Relaxed surfaces of Y7Ta3O18 (P-1)

Miller indices refer to the conventional cell with roughly a = 6.4 Å, b = 6.4 Å, c = 18.8 Å, alpha = 89.8°, beta = 89.9°, gamma = 70.3°. A slab's termination, or an adsorbate's site, needn't be the most stable one. Unless it was free, the lattice is the bulk crystal's, which may come from another functional.

A (001) slab (72 O, 12 Ta and 28 Y atoms), relaxed in r2SCAN with the first 56 atoms held:
112
Lattice="7.3725 0 0 0.0095 10.4266 0 0 0 33.8873" pbc="T T F"
O 0.015 1.344 13.13
O 3.706 6.557 13.13
Y 1.956 2.422 13.222
Y 5.647 7.635 13.222
O 3.676 0.611 13.344
Y 5.436 2.419 13.254
O 3.69 3.762 13.262
O 7.367 5.824 13.344
Y 1.754 7.632 13.254
O 0.009 8.976 13.262
O 1.399 3.772 15.004
O 5.888 3.951 14.973
Y 3.755 5.185 14.982
O 5.09 8.985 15.004
O 2.206 9.165 14.973
Y 0.074 10.399 14.982
O 5.416 1.144 15.197
O 2.015 1.333 15.23
O 1.734 6.357 15.197
O 5.706 6.546 15.23
Ta 3.708 0.003 15.296
Ta 0.027 5.216 15.296
O 3.484 3.735 16.772
O 7.175 8.949 16.772
O 3.573 1.178 16.919
Ta 1.857 2.602 16.944
Y 5.544 2.602 16.944
O 7.264 6.391 16.919
Y 1.862 7.815 16.944
Ta 5.548 7.815 16.944
O 0.141 4.026 16.968
O 3.832 9.239 16.968
O 0.23 1.468 17.116
O 3.921 6.681 17.116
Ta 0.007 5.2 18.591
Ta 3.698 10.414 18.591
O 1.7 3.871 18.657
O 5.672 4.059 18.69
O 5.391 9.084 18.657
O 1.99 9.273 18.69
Y 7.332 0.018 18.905
O 5.2 1.252 18.914
O 2.316 1.432 18.884
Y 3.65 5.231 18.905
O 1.518 6.465 18.914
O 6.007 6.645 18.884
O 0.039 4.593 20.543
O 3.73 9.806 20.543
O 0.024 1.441 20.625
Y 5.651 2.785 20.633
O 3.715 6.655 20.625
Y 1.97 7.998 20.633
Y 1.759 2.782 20.665
Y 5.45 7.995 20.665
O 3.7 3.86 20.758
O 0.018 9.073 20.758
O 6.621 8.451 7.504
O 5.339 1.206 7.605
O 1.963 1.237 7.652
Y 7.335 0.154 7.927
Ta 3.649 0.509 7.962
O 7.344 7.322 8.161
O 3.673 9.641 9.292
O 7.357 4.408 9.515
Y 5.546 7.89 9.454
O 7.303 1.534 9.571
Y 1.721 2.841 9.622
Y 5.578 2.874 9.63
O 3.735 6.77 9.56
Y 1.884 7.843 9.564
O 3.643 3.792 9.664
O 0.265 9.348 9.658
O 2.238 1.263 11.142
O 6.002 6.547 11.14
O 5.148 1.329 11.217
O 1.473 6.481 11.17
Ta 7.357 5.145 11.3
Y 3.664 5.281 11.287
Y 7.2 0.039 11.41
O 5.22 9.172 11.47
Ta 3.68 10.425 11.458
O 1.464 3.893 11.631
O 5.875 3.928 11.642
O 2.409 9.023 11.613
O 5.212 1.276 22.246
O 2.251 1.311 22.256
O 1.316 6.607 22.274
Ta 0.044 5.206 22.43
O 5.876 6.458 22.418
Y 3.888 5.165 22.478
Ta 3.731 0.059 22.588
Y 0.06 10.349 22.601
O 1.477 3.941 22.745
O 5.939 3.875 22.671
O 2.251 9.149 22.717
O 5.095 9.084 22.747
O 0.071 1.412 24.224
O 3.459 6.282 24.23
Y 5.509 2.329 24.257
Y 1.994 2.362 24.265
O 3.784 3.67 24.316
Y 1.84 7.787 24.323
O 7.362 8.86 24.328
O 3.73 0.796 24.372
Y 5.55 7.74 24.433
O 0.052 5.989 24.595
O 3.753 8.308 25.727
Ta 0.066 4.694 25.925
Y 3.752 5.05 25.96
O 1.752 3.966 26.236
O 5.748 3.998 26.282
O 4.476 7.179 26.383
